Relaxed point defects in Ba3InScO5Cu2Te2 (Cmce)

Each is one defect in a periodic cell, named by the atoms that it adds and removes. Nearby atoms may have rearranged, and its site needn't be the most stable one. Unless it was free, the lattice is the bulk crystal's, which may come from another functional.

Sc in place of one Cu atom (Ba24Cu15In8O40Sc9Te16, charge +2), loosely relaxed in r2SCAN:
112
Lattice="12.0574 0 0 0 0 12.0579 3.0144 -14.5724 0" pbc="T T T"
O 4.491 -9.585 0.034
O 7.558 -9.571 0.029
O 10.523 -9.558 0.035
O 13.59 -9.58 0.041
Cu 7.579 -0.005 0.045
Cu 10.454 -0.012 0.028
Te 9.039 -13.013 1.478
Ba 6.044 -11.195 1.541
Ba 12.032 -11.229 1.535
Sc 3.013 -9.269 1.539
Sc 9.042 -9.267 1.532
O 3.007 -7.336 1.527
Ba 6.04 -7.258 1.526
O 9.041 -7.332 1.507
Ba 12.054 -7.292 1.518
In 3.016 -5.263 1.472
In 9.046 -5.254 1.467
Ba 6.053 -3.366 1.503
Ba 12.053 -3.397 1.516
Te 9.053 -1.602 1.524
Te 2.945 -13.056 1.568
Te 3.104 -1.515 1.597
O 4.516 -9.583 3.015
O 7.535 -9.557 3.011
O 10.55 -9.555 3.008
O 13.564 -9.585 3.013
O 1.519 -5.007 3.012
O 4.523 -5.018 3.008
O 7.539 -5.041 3.009
O 10.56 -5.048 3.007
Cu 7.497 -0.026 2.976
Cu 10.502 -0.103 3.131
Cu 1.469 -0.017 3.072
Cu 7.733 -14.465 3.173
Te 12.041 -13.075 4.531
Te 6.013 -13.041 4.523
Ba 3.002 -11.224 4.532
Ba 9.045 -11.229 4.508
Sc 6.028 -9.264 4.492
Sc 12.06 -9.272 4.492
Ba 3.018 -7.277 4.518
O 6.021 -7.329 4.486
Ba 9.044 -7.283 4.515
O 12.084 -7.338 4.482
Ba 9.056 -3.376 4.529
Te 6.058 -1.615 4.536
Te 12.077 -1.609 4.543
In 12.065 -5.262 4.554
In 6.031 -5.25 4.556
Ba 3.03 -3.373 4.555
O 7.508 -9.556 5.988
O 10.578 -9.552 5.992
O 13.537 -9.559 5.996
O 4.543 -9.545 5.993
Cu 1.473 -0.003 6.04
Cu 4.568 -0.018 5.99
O 1.54 -5.052 6.062
O 4.494 -5.057 6.067
O 10.526 -5.062 6.058
O 7.561 -5.043 6.063
Cu 7.491 -0.013 6.071
Cu 10.587 -0.022 6.065
Te 3.026 -12.999 7.541
Te 9.029 -13.018 7.544
Ba 6.028 -11.22 7.503
Ba 12.049 -11.248 7.518
In 3.012 -9.345 7.504
In 9.04 -9.346 7.498
Ba 6.032 -7.311 7.539
Ba 12.045 -7.344 7.538
Ba 12.056 -3.403 7.529
Te 3.021 -1.563 7.521
Te 9.036 -1.599 7.512
O 3.005 -7.267 7.579
O 9.033 -7.268 7.563
Sc 3.011 -5.332 7.566
Sc 9.04 -5.332 7.561
Ba 6.024 -3.375 7.555
Cu 13.399 -14.467 8.877
O 4.519 -9.587 9.049
O 7.529 -9.577 9.044
O 10.552 -9.565 9.039
O 13.558 -9.571 9.041
O 1.506 -5.02 9.049
O 4.516 -5.04 9.049
O 7.528 -5.045 9.043
O 10.55 -5.039 9.047
Cu 4.59 -0.088 8.99
Cu 1.541 -0.003 8.989
Cu 7.576 -0.011 8.997
Te 6.084 -13.009 10.486
Ba 2.989 -11.205 10.542
Ba 3.007 -7.325 10.538
O 6.014 -7.264 10.541
Ba 9.037 -7.328 10.531
O 12.073 -7.271 10.541
Sc 6.026 -5.329 10.523
Sc 12.055 -5.338 10.52
Ba 3.035 -3.399 10.52
Ba 9.019 -3.392 10.531
Te 11.959 -1.509 10.455
Te 12.043 -13.011 10.563
Ba 9.059 -11.221 10.55
In 12.056 -9.352 10.587
In 6.025 -9.336 10.585
Te 6.064 -1.556 10.56
O 1.483 -5.014 12.022
O 4.546 -5.022 12.03
O 7.504 -5.048 12.025
O 10.584 -5.026 12.02
Sc 1.505 -0.026 12.044
Cu 4.563 -0.005 12.015

Sc in place of one Cu atom (Ba24Cu15In8O40Sc9Te16, charge +1, atomic moments summing to 0.6 μB), loosely relaxed in r2SCAN:
112
Lattice="12.0574 0 0 0 0 12.0579 3.0144 -14.5724 0" pbc="T T T"
O 4.491 -9.575 0.034
O 7.561 -9.568 0.03
O 10.521 -9.556 0.032
O 13.593 -9.566 0.039
Sc 1.5 -0.029 0.001
Cu 7.582 -0.002 0.042
Te 9.021 -13.038 1.483
Ba 6.028 -11.215 1.524
Ba 12.026 -11.222 1.53
Sc 3.013 -9.261 1.54
Sc 9.043 -9.265 1.531
O 3.017 -7.324 1.524
Ba 6.039 -7.252 1.52
O 9.044 -7.33 1.513
Ba 12.066 -7.27 1.517
In 3.027 -5.239 1.478
In 9.055 -5.248 1.469
Ba 6.054 -3.364 1.504
Ba 12.08 -3.367 1.49
Te 9.061 -1.594 1.524
Te 2.915 -13.035 1.576
Te 3.106 -1.565 1.618
O 4.52 -9.573 3.011
O 7.533 -9.564 3.004
O 10.547 -9.553 3.012
O 13.564 -9.566 3.015
O 1.515 -5.042 3.022
O 4.54 -5.037 3.024
O 7.551 -5.041 3.012
O 10.568 -5.039 3.004
Cu 7.49 -0.026 2.978
Cu 10.516 -0.092 3.145
Cu 1.462 -0.018 3.054
Cu 7.689 -14.545 3.155
Te 12.031 -13.067 4.53
Te 6.016 -13.048 4.516
Ba 3.003 -11.219 4.526
Ba 9.048 -11.241 4.498
Sc 6.032 -9.265 4.488
Sc 12.059 -9.269 4.492
Ba 3.023 -7.263 4.515
O 6.039 -7.33 4.498
Ba 9.049 -7.279 4.511
O 12.064 -7.333 4.504
Ba 9.062 -3.363 4.525
In 12.066 -5.253 4.557
In 6.042 -5.248 4.563
Ba 3.034 -3.37 4.557
Te 6.074 -1.618 4.555
Te 12.084 -1.612 4.552
Cu 4.487 -14.57 6.049
O 7.513 -9.562 5.981
O 10.58 -9.558 5.99
O 13.538 -9.553 5.996
O 4.548 -9.544 5.99
Cu 4.566 -0.015 5.989
O 1.544 -5.05 6.068
O 4.5 -5.058 6.076
O 10.527 -5.055 6.06
O 7.568 -5.04 6.066
Cu 7.495 -0.007 6.073
Cu 10.582 -0.017 6.051
Te 3.009 -12.99 7.529
Te 9.036 -13.001 7.529
Ba 12.052 -11.251 7.515
Ba 6.029 -11.232 7.492
In 9.043 -9.355 7.494
In 3.015 -9.347 7.503
Ba 6.032 -7.32 7.541
O 9.038 -7.271 7.549
Ba 12.053 -7.336 7.543
Ba 12.06 -3.391 7.535
Te 3.017 -1.55 7.535
Te 9.03 -1.59 7.508
O 3.01 -7.267 7.575
Sc 3.015 -5.33 7.574
Sc 9.042 -5.333 7.561
Ba 6.024 -3.367 7.564
Cu 13.424 -14.496 8.91
O 4.522 -9.582 9.044
O 7.535 -9.574 9.037
O 10.554 -9.562 9.039
O 13.564 -9.573 9.045
O 7.532 -5.049 9.041
O 10.546 -5.047 9.042
Cu 4.607 -0.071 8.987
Cu 1.462 -0.012 8.988
Cu 7.551 -0.012 8.996
O 1.509 -5.028 9.05
O 4.516 -5.036 9.057
Te 6.083 -13.005 10.448
Te 12.035 -13.002 10.547
Ba 3.011 -7.312 10.546
O 6.028 -7.269 10.531
Ba 9.042 -7.327 10.534
O 12.07 -7.267 10.536
Sc 6.027 -5.331 10.523
Sc 12.054 -5.331 10.517
Ba 3.013 -3.374 10.548
Ba 9.019 -3.386 10.535
Te 11.94 -1.553 10.455
Ba 2.999 -11.222 10.557
Ba 9.056 -11.233 10.553
In 6.028 -9.347 10.582
In 12.059 -9.348 10.587
Te 6.057 -1.549 10.572
O 7.509 -5.051 12.024
O 1.482 -5.03 12.021
O 4.559 -5.044 12.023
O 10.586 -5.038 12.022
Cu 4.5 -0.013 12.024
Cu 10.46 -0.009 12.045

In in place of one O atom (Ba24Cu16In9O39Sc8Te16, charge +1), loosely relaxed in r2SCAN:
112
Lattice="12.0574 0 0 0 0 12.0579 3.0144 -14.5724 0" pbc="T T T"
O 7.541 -9.562 0.032
O 10.503 -9.548 0.033
O 10.625 -5.1 0.003
Cu 10.718 -14.561 0.155
Cu 1.745 -0.074 0.163
O 2.566 -7.551 0.878
In 3.005 -5.571 0.859
Te 2.989 -13.106 1.412
Te 8.972 -13.043 1.447
Sc 2.932 -9.378 1.381
Ba 6.199 -7.361 1.407
Ba 6.251 -3.256 1.444
Ba 11.998 -11.334 1.49
Ba 5.979 -11.234 1.496
Sc 9.028 -9.303 1.522
O 9.008 -7.354 1.526
Ba 11.948 -7.4 1.478
In 9.111 -5.259 1.499
Ba 12.182 -3.369 1.622
Te 9.2 -1.537 1.615
Te 3.178 -1.679 1.73
O 13.521 -9.555 2.944
O 4.455 -9.417 2.929
Cu 1.399 -0.095 2.906
Cu 7.472 -0.007 2.912
O 7.48 -9.52 2.979
O 10.519 -9.538 2.997
O 7.58 -5.018 3.009
O 10.653 -5.08 3.054
In 3.842 -4.697 3.055
Cu 7.683 -14.562 3.151
Cu 13.674 -14.477 3.152
O 1.702 -4.732 3.399
Te 5.959 -13.048 4.426
Ba 2.978 -11.294 4.397
Sc 5.989 -9.204 4.445
Te 11.957 -12.977 4.458
Ba 8.971 -11.212 4.467
Sc 12.016 -9.29 4.462
O 12.15 -7.333 4.547
O 5.973 -7.25 4.535
Ba 9.046 -7.236 4.521
Ba 2.914 -7.547 4.63
Ba 9.107 -3.332 4.577
In 12.136 -5.232 4.669
In 6.049 -5.131 4.656
Te 6.148 -1.486 4.658
Te 12.043 -1.436 4.694
Ba 2.9 -2.842 5.111
O 4.506 -9.602 5.897
O 13.529 -9.62 5.912
Cu 7.501 -14.478 5.961
Cu 13.362 -14.508 5.983
O 7.461 -9.511 5.957
O 10.547 -9.522 5.964
O 7.595 -5 6.09
O 10.549 -5.036 6.101
Cu 4.634 -14.456 6.185
Cu 10.674 -14.503 6.176
O 1.519 -4.921 6.245
O 4.477 -4.927 6.194
Te 2.916 -12.966 7.445
In 2.997 -9.48 7.436
O 2.994 -7.361 7.418
Te 9.002 -12.923 7.459
Ba 6 -11.277 7.457
Ba 12.011 -11.243 7.476
In 9.013 -9.362 7.475
Ba 6.041 -7.342 7.503
Ba 12.027 -7.351 7.552
O 9.017 -7.271 7.556
Sc 3.028 -5.398 7.587
Sc 9.065 -5.324 7.583
Ba 6.058 -3.32 7.63
Ba 12.086 -3.338 7.684
Te 9.119 -1.515 7.655
Te 3.124 -1.224 7.852
Cu 10.418 -14.557 8.907
O 4.513 -9.591 8.976
O 7.518 -9.628 9.004
O 10.535 -9.551 9.028
O 13.557 -9.576 8.99
O 4.57 -5.131 9.022
O 7.602 -4.99 9.036
Cu 4.269 -14.465 9.076
O 1.55 -5.111 9.09
O 10.576 -5.072 9.062
Cu 13.705 -14.565 9.185
Cu 7.822 -14.371 9.28
Ba 3.022 -7.574 10.265
Te 11.966 -13.034 10.453
Ba 2.99 -11.381 10.486
Ba 9.019 -11.253 10.54
In 6.025 -9.421 10.537
Ba 9.065 -7.354 10.531
O 6.111 -7.335 10.518
Sc 6.102 -5.384 10.457
Sc 12.075 -5.389 10.517
Ba 3.09 -3.317 10.496
Te 5.996 -13.022 10.557
In 12.047 -9.434 10.565
O 12.114 -7.34 10.576
Ba 9.124 -3.374 10.589
Te 6.15 -1.496 10.644
Te 12.149 -1.53 10.709
O 4.707 -4.952 11.844
O 1.401 -4.821 11.921
Cu 10.404 -0.002 11.921
O 13.537 -9.927 12.012
O 4.464 -9.642 12.004
O 7.581 -5.06 12.018
Cu 4.405 -0.088 12.055

In in place of one O atom (Ba24Cu16In9O39Sc8Te16, charge +3), relaxed in r2SCAN:
112
Lattice="12.0574 0 0 0 0 12.0579 3.0144 -14.5724 0" pbc="T T T"
O 7.682 -9.53 0.023
O 4.573 -4.887 0.016
O 7.503 -4.949 0.021
O 4.886 -9.806 0.402
Ba 5.849 -12.43 1.317
Te 2.799 -13.301 1.448
Te 9.088 -13.045 1.416
Sc 9.315 -9.197 1.37
Ba 12.133 -11.243 1.484
O 3.13 -7.278 1.463
Ba 12.145 -7.12 1.522
Ba 5.988 -6.636 1.483
In 3.013 -5.162 1.496
In 9.081 -5.178 1.5
Ba 12.081 -3.266 1.537
Sc 3.052 -9.223 1.571
O 9.079 -7.292 1.559
Ba 6.034 -3.105 1.551
Te 9.076 -1.578 1.559
Te 3.027 -1.397 1.57
In 6.448 -9.622 1.944
O 10.489 -9.588 2.993
O 13.585 -9.511 2.979
O 1.528 -5.028 3.033
O 7.525 -4.971 3.034
O 10.568 -4.969 3.037
O 4.548 -4.923 3.025
Cu 7.492 -0.014 2.979
Cu 7.744 -14.505 3.166
O 4.514 -9.501 3.151
Cu 1.292 -0.08 3.17
Cu 10.522 -0.105 3.246
Te 5.983 -13.031 4.54
Te 12.007 -12.99 4.471
Ba 2.96 -11.255 4.498
Ba 9.046 -11.294 4.48
Sc 12.049 -9.241 4.491
O 12.04 -7.301 4.468
O 6.044 -7.289 4.591
Ba 2.944 -7.178 4.574
Ba 9.085 -7.155 4.566
In 6.033 -5.185 4.611
In 12.06 -5.198 4.573
Ba 3.032 -3.29 4.558
Ba 9.041 -3.301 4.568
Te 6.074 -1.514 4.639
Te 12.05 -1.639 4.669
Sc 5.858 -9.197 4.768
O 7.514 -9.599 5.903
O 10.554 -9.527 5.954
O 13.538 -9.502 5.977
Cu 10.41 -0.004 5.98
Cu 10.693 -14.558 6.102
O 4.506 -9.536 6.148
O 1.541 -5.055 6.073
O 10.515 -5.07 6.075
O 4.491 -5.012 6.091
O 7.568 -4.987 6.098
Cu 1.553 -0.014 6.096
Cu 4.419 -0.009 6.07
Te 9.038 -12.964 7.438
Te 2.959 -13.016 7.47
Ba 12.036 -11.23 7.483
In 9.035 -9.332 7.477
Ba 12.036 -7.282 7.54
O 8.994 -7.25 7.519
Ba 6.014 -11.251 7.579
In 2.976 -9.311 7.58
O 3.006 -7.232 7.618
Sc 3.011 -5.279 7.59
Sc 9.043 -5.304 7.573
Ba 12.063 -3.381 7.576
Ba 6.044 -3.318 7.574
Te 3.025 -1.593 7.581
Te 9.086 -1.571 7.599
Ba 6.024 -7.198 7.664
Cu 10.498 -14.562 8.908
Cu 1.287 -0.119 8.9
Cu 4.77 -0.099 8.904
O 13.574 -9.662 9.04
O 7.516 -9.518 9.039
O 10.556 -9.502 9.037
Cu 13.616 -14.563 9.087
O 7.537 -5.07 9.076
O 10.553 -5.09 9.063
O 1.537 -4.992 9.079
O 4.538 -5.024 9.077
O 4.493 -9.541 9.216
Te 6.043 -13.236 10.285
Te 12.019 -12.982 10.46
Ba 9.05 -11.258 10.481
In 12.154 -9.316 10.549
Ba 3.005 -7.192 10.532
Ba 9.093 -7.25 10.475
O 12.162 -7.236 10.544
Sc 12.084 -5.286 10.538
Sc 6.038 -5.237 10.534
Te 12.008 -1.669 10.529
Te 6.145 -1.583 10.538
Ba 3.059 -11.326 10.579
In 6.062 -9.296 10.647
Ba 9.063 -3.365 10.568
Ba 3.036 -3.278 10.573
O 5.983 -7.203 10.683
Cu 1.493 -0.169 11.827
Cu 10.341 -0.13 11.824
Cu 4.575 -0.105 11.853
O 10.669 -9.513 12.043
O 10.609 -5.037 12.048
Cu 7.679 -0.007 12.046
O 13.78 -9.55 12.056
O 1.498 -4.987 12.056

In in place of one O atom (Ba24Cu16In9O39Sc8Te16, charge -1), loosely relaxed in r2SCAN:
112
Lattice="12.0574 0 0 0 0 12.0579 3.0144 -14.5724 0" pbc="T T T"
O 10.551 -9.661 0.025
O 4.521 -9.479 0.025
Cu 4.657 -14.559 0.106
Cu 10.617 -14.523 0.12
O 13.606 -9.724 0.072
O 2.624 -7.277 1.013
Ba 6.462 -7.437 1.105
In 2.937 -5.106 1.234
O 9.183 -7.384 1.362
In 9.138 -5.258 1.422
Te 2.966 -13.096 1.513
Te 8.996 -12.978 1.479
Ba 12.094 -11.271 1.544
Ba 5.977 -11.211 1.548
Sc 9.122 -9.337 1.508
Sc 3.008 -9.123 1.525
Ba 6.084 -3.404 1.472
Ba 12.095 -3.28 1.536
Te 3.124 -1.553 1.522
Te 9.096 -1.546 1.512
Ba 12.096 -7.233 1.577
Cu 10.562 -14.514 2.917
O 7.678 -5.111 2.905
Cu 1.548 -0.014 2.911
O 4.501 -9.646 3.007
O 10.529 -9.608 3.019
O 7.527 -9.432 2.974
O 13.529 -9.418 3.049
O 10.608 -5.024 2.997
Cu 13.534 -14.561 3.132
Cu 7.563 -14.514 3.069
In 4.463 -6.117 3.059
O 1.493 -5.17 3.179
Te 5.943 -13.05 4.515
Te 12 -13.002 4.546
Ba 8.941 -11.281 4.486
Ba 2.998 -11.204 4.467
Sc 11.936 -9.342 4.523
Sc 6.011 -9.121 4.493
Ba 9.04 -7.24 4.451
Ba 9.1 -3.289 4.494
Te 6.105 -1.513 4.487
Te 12.128 -1.547 4.524
In 12.021 -5.261 4.609
Ba 3.034 -3.376 4.586
O 11.893 -7.39 4.688
In 6.18 -5.105 4.73
Ba 2.529 -7.475 4.973
O 6.461 -7.275 4.962
Cu 7.581 -14.566 5.885
Cu 13.618 -14.56 5.936
O 7.444 -9.725 5.967
O 10.497 -9.67 5.995
O 13.455 -9.626 6.048
O 4.479 -9.456 6
Cu 10.494 -14.554 6.094
Cu 4.407 -14.517 6.105
O 1.502 -5.066 6.149
O 10.523 -4.962 6.081
O 7.665 -4.769 6.133
O 4.43 -5.006 6.243
Te 8.96 -13.008 7.532
Te 2.921 -12.947 7.544
Ba 5.972 -11.278 7.468
In 8.976 -9.355 7.458
Ba 5.956 -7.327 7.546
O 9.008 -7.255 7.488
Te 3.047 -1.452 7.508
Te 9.111 -1.483 7.523
Ba 11.979 -11.276 7.556
In 2.969 -9.436 7.57
O 2.891 -7.318 7.647
Ba 11.956 -7.338 7.639
Sc 2.991 -5.338 7.636
Sc 9.051 -5.288 7.555
Ba 6.016 -3.267 7.581
Ba 12.078 -3.327 7.573
Cu 10.522 -14.565 8.941
Cu 4.481 -14.521 8.949
O 7.521 -9.628 8.997
O 10.528 -9.465 9.045
O 4.544 -5.072 9.032
O 10.569 -5.076 9.042
O 7.578 -4.948 9.004
Cu 7.526 -14.554 9.143
Cu 13.547 -14.556 9.139
O 4.496 -9.604 9.052
O 13.531 -9.641 9.088
O 1.506 -4.958 9.084
Sc 6.081 -5.331 10.44
Te 5.977 -12.965 10.532
Te 11.991 -12.997 10.545
Ba 9.036 -11.266 10.528
In 6.034 -9.419 10.524
Ba 3.078 -7.349 10.502
O 6.142 -7.31 10.46
Ba 9.119 -7.324 10.464
Sc 12.081 -5.291 10.527
Ba 3.084 -3.263 10.475
Ba 9.084 -3.324 10.515
Ba 2.994 -11.292 10.625
In 12.082 -9.36 10.629
O 12.098 -7.258 10.599
Te 6.1 -1.471 10.588
Te 12.125 -1.469 10.569
O 4.657 -4.97 11.824
O 7.582 -5.086 11.949
O 1.418 -4.762 11.94
Cu 7.477 -14.526 12.004
O 10.625 -4.945 12.009
Cu 10.481 0.001 11.982
O 7.592 -9.592 12.052

In in place of one O atom (Ba24Cu16In9O39Sc8Te16, charge -3, atomic moments summing to 1 μB), loosely relaxed in r2SCAN:
112
Lattice="12.0574 0 0 0 0 12.0579 3.0144 -14.5724 0" pbc="T T T"
Cu 13.62 -14.565 0.127
O 4.576 -10.005 0.086
O 13.636 -10.002 0.068
O 7.608 -9.577 0.108
O 10.573 -9.562 0.116
Cu 4.698 -0.087 0.129
In 9.007 -5.213 1.444
In 2.909 -4.781 1.376
Ba 6.008 -3.26 1.442
Ba 11.891 -3.14 1.437
Te 2.888 -1.521 1.393
Te 8.889 -1.504 1.399
In 3.02 -7.32 1.51
O 9.048 -7.319 1.5
Ba 6.274 -7.219 1.524
Ba 11.809 -7.125 1.525
Te 3.137 -13.142 1.62
Te 9.17 -13.118 1.63
Ba 6.201 -11.398 1.583
Ba 12.021 -11.371 1.581
Sc 3.076 -9.911 1.601
Sc 9.083 -9.275 1.561
Cu 13.35 -14.543 2.893
Cu 4.39 -0.036 2.885
O 7.587 -9.556 3.038
O 10.595 -9.554 3.027
O 7.514 -5.035 2.963
O 10.49 -5.016 2.98
O 1.316 -4.536 3.012
O 4.584 -10.001 3.065
O 13.625 -9.997 3.077
O 4.554 -4.656 3.055
Cu 1.668 -0.047 3.241
Cu 7.674 -0.047 3.243
O 5.875 -7.305 4.341
O 12.299 -7.29 4.294
Sc 5.993 -9.266 4.445
Sc 12.175 -9.249 4.427
Te 5.952 -1.621 4.426
In 5.97 -5.212 4.5
In 12.059 -5.216 4.492
Ba 8.992 -3.384 4.47
Ba 2.952 -3.255 4.514
Te 11.896 -1.508 4.468
Ba 9.033 -7.344 4.612
Te 6.21 -13.097 4.685
Te 12.123 -13.045 4.695
Ba 3.076 -11.389 4.665
Ba 9.112 -11.129 4.667
Ba 3.041 -7.277 4.76
Cu 4.381 -14.559 5.895
O 7.406 -9.336 5.887
O 10.759 -9.269 5.881
Cu 7.416 -0.086 5.886
O 4.568 -9.539 6.026
O 13.598 -9.548 6.015
O 7.53 -5.081 6.02
O 10.508 -5.12 6.007
O 1.511 -5.036 6.047
O 4.451 -5.043 6.049
Cu 4.698 -0.186 6.199
Cu 10.667 -0.024 6.229
Te 8.965 -1.663 7.432
Te 2.856 -1.586 7.42
In 3.047 -9.371 7.539
Ba 12.006 -7.35 7.536
O 2.992 -7.257 7.53
O 9.013 -7.3 7.532
Sc 9.017 -5.369 7.539
Sc 2.99 -5.299 7.526
Ba 5.979 -3.381 7.492
Ba 12.006 -3.404 7.494
Te 9.17 -13.218 7.629
Te 3.129 -13.043 7.638
Ba 6.2 -11.141 7.59
Ba 12.015 -11.105 7.586
In 9.089 -9.496 7.55
Ba 6.109 -7.376 7.551
Cu 13.349 -14.548 8.837
Cu 4.39 -0.087 8.855
O 7.505 -5.075 9.005
O 10.526 -5.096 9.02
O 1.479 -5.036 8.999
O 4.486 -5.032 8.987
O 4.539 -9.566 9.064
O 13.637 -9.558 9.09
O 7.419 -9.285 9.246
O 10.751 -9.234 9.249
Cu 7.697 -0.106 9.173
Cu 1.66 -0.013 9.175
Ba 3.033 -7.229 10.286
Ba 2.955 -3.192 10.389
Te 5.968 -1.602 10.439
Te 11.881 -1.472 10.383
Ba 3.081 -11.386 10.529
Ba 9.105 -11.104 10.517
Ba 9.051 -7.339 10.481
Sc 5.954 -5.251 10.53
Sc 12.074 -5.246 10.538
Ba 8.992 -3.379 10.482
Te 6.213 -13.089 10.61
Te 12.12 -13.022 10.587
In 5.962 -9.3 10.729
In 12.209 -9.279 10.743
O 5.81 -7.194 10.765
O 12.313 -7.169 10.821
Cu 4.381 -14.552 11.829
Cu 10.398 -14.525 11.832
O 4.562 -4.584 11.844
O 1.315 -4.47 11.877
O 7.483 -5.018 12.001
O 10.515 -5.006 11.992

In in place of one O atom (Ba24Cu16In9O39Sc8Te16, charge +2, atomic moments summing to 0.5 μB), relaxed in r2SCAN:
112
Lattice="12.0574 0 0 0 0 12.0579 3.0144 -14.5724 0" pbc="T T T"
O 7.728 -9.53 0.001
O 7.511 -4.939 0.013
O 4.908 -9.799 0.43
Ba 5.85 -12.391 1.309
Te 2.789 -13.315 1.444
Te 9.099 -13.094 1.397
Sc 9.32 -9.17 1.354
O 9.256 -7.247 1.441
Ba 12.137 -11.232 1.482
O 3.142 -7.268 1.465
Ba 12.154 -7.13 1.516
Ba 5.979 -6.643 1.485
In 3.016 -5.153 1.495
In 9.096 -5.156 1.482
Ba 12.089 -3.267 1.53
Ba 6.035 -3.127 1.546
Sc 3.1 -9.217 1.581
Te 9.074 -1.606 1.56
Te 3.019 -1.421 1.574
In 6.573 -9.616 2.049
O 10.493 -9.58 2.987
O 13.587 -9.504 2.98
O 1.528 -5.031 3.033
O 7.539 -5.023 3.048
O 4.542 -4.904 3.035
O 10.571 -4.948 3.034
Cu 7.496 -0.037 2.98
Cu 7.745 -14.524 3.162
O 4.495 -9.5 3.184
Cu 1.289 -0.087 3.164
Cu 10.515 -0.105 3.245
Ba 9.006 -11.284 4.434
Te 5.974 -13.069 4.538
Te 11.998 -12.984 4.465
Ba 2.965 -11.246 4.5
Sc 12.044 -9.242 4.482
O 12.02 -7.3 4.468
Ba 9.067 -7.161 4.544
Ba 2.951 -7.184 4.571
In 6.018 -5.165 4.627
In 12.054 -5.2 4.569
Ba 3.017 -3.284 4.564
Ba 9.037 -3.312 4.567
Te 6.073 -1.536 4.641
O 5.927 -7.246 4.746
Te 12.038 -1.642 4.669
Sc 5.847 -9.168 4.762
O 7.508 -9.588 5.902
O 10.547 -9.534 5.947
Cu 13.424 -14.57 5.98
O 13.529 -9.494 5.982
Cu 10.691 -14.558 6.09
O 1.528 -5.058 6.074
O 10.509 -5.066 6.072
O 7.565 -4.966 6.102
O 4.47 -4.946 6.104
Cu 1.549 -0.021 6.101
Cu 4.405 -0.031 6.075
O 4.503 -9.574 6.159
Te 9.036 -12.964 7.419
Te 2.958 -13.01 7.472
Ba 12.032 -11.225 7.478
In 9.029 -9.333 7.471
O 8.993 -7.25 7.501
Ba 12.028 -7.287 7.53
Ba 6.014 -11.242 7.579
In 2.979 -9.313 7.582
O 3.009 -7.23 7.61
Sc 3.009 -5.273 7.589
Sc 9.036 -5.307 7.568
Ba 12.055 -3.384 7.573
Ba 6.036 -3.318 7.581
Te 3.014 -1.61 7.59
Te 9.078 -1.562 7.599
Ba 6.018 -7.217 7.667
Cu 10.461 -14.562 8.917
Cu 1.288 -0.115 8.901
Cu 4.767 -0.097 8.895
O 13.574 -9.666 9.039
O 7.512 -9.51 9.04
O 10.559 -9.497 9.028
Cu 13.624 -14.564 9.079
O 7.535 -5.071 9.073
O 10.549 -5.091 9.054
O 1.532 -4.99 9.075
O 4.534 -5.029 9.078
O 4.497 -9.529 9.231
Te 6.049 -13.241 10.284
Te 12.025 -12.995 10.457
Ba 9.051 -11.253 10.488
Ba 9.088 -7.26 10.482
Ba 3.014 -7.192 10.544
O 12.151 -7.234 10.547
Sc 12.08 -5.28 10.536
Sc 6.034 -5.237 10.536
Te 12.012 -1.678 10.522
Te 6.12 -1.594 10.538
Ba 3.068 -11.313 10.587
In 12.161 -9.316 10.552
Ba 9.058 -3.358 10.555
Ba 3.027 -3.282 10.573
In 6.068 -9.297 10.689
O 5.984 -7.199 10.686
Cu 1.5 -0.178 11.825
Cu 10.343 -0.16 11.823
Cu 4.545 -0.118 11.886
O 10.687 -9.559 12.036
O 10.623 -4.967 12.026
Cu 7.69 -0.055 12.018
O 13.799 -9.54 12.056
O 1.498 -4.996 12.052
O 4.556 -4.868 12.053
